Relaxed structures: Fm-3m GeTe(100) on I-42m Cu2HgSiTe4(001)

2 cells of GeTe(100) on 1 of Cu2HgSiTe4(001), with [010] along [100]; the film is strained by +3.0% and +3.0% in the plane and −0.1% along its normal. The learned potential PET-MAD placed the film on the substrate, for up to three pairs of terminations. DFT then relaxed up to 6 Å on each side of the interface, with the rest of the substrate held and the rest of the film rigid, and the same atoms of each slab alone.

The strained slab of Fm-3m GeTe(100) alone (16 Ge and 16 Te atoms), relaxed in r2SCAN+rVV10:
32
Lattice="6.1213 0 0 0 6.1213 0 0 0 34.56" pbc="T T F"
Te 5.309 1.006 6.842
Te 2.366 4.067 6.843
Ge 2.53 1.317 6.998
Ge 5.142 4.378 6.997
Ge 5.519 1.269 9.645
Ge 2.152 4.33 9.647
Te 2.277 1.019 9.749
Te 5.396 4.08 9.749
Ge 2.304 1.126 12.828
Te 5.365 1.126 12.828
Te 2.304 4.187 12.828
Ge 5.365 4.187 12.828
Te 2.304 1.126 15.797
Ge 5.365 1.126 15.797
Ge 2.304 4.187 15.797
Te 5.365 4.187 15.797
Ge 2.304 1.126 18.766
Te 5.365 1.126 18.766
Te 2.304 4.187 18.766
Ge 5.365 4.187 18.766
Te 2.304 1.126 21.735
Ge 5.365 1.126 21.735
Ge 2.304 4.187 21.735
Te 5.365 4.187 21.735
Te 5.488 1.002 24.886
Te 2.428 4.063 24.886
Ge 2.22 1.206 24.983
Ge 5.28 4.267 24.983
Ge 5.243 1.251 27.637
Ge 2.182 4.312 27.637
Te 2.424 0.996 27.778
Te 5.485 4.056 27.778
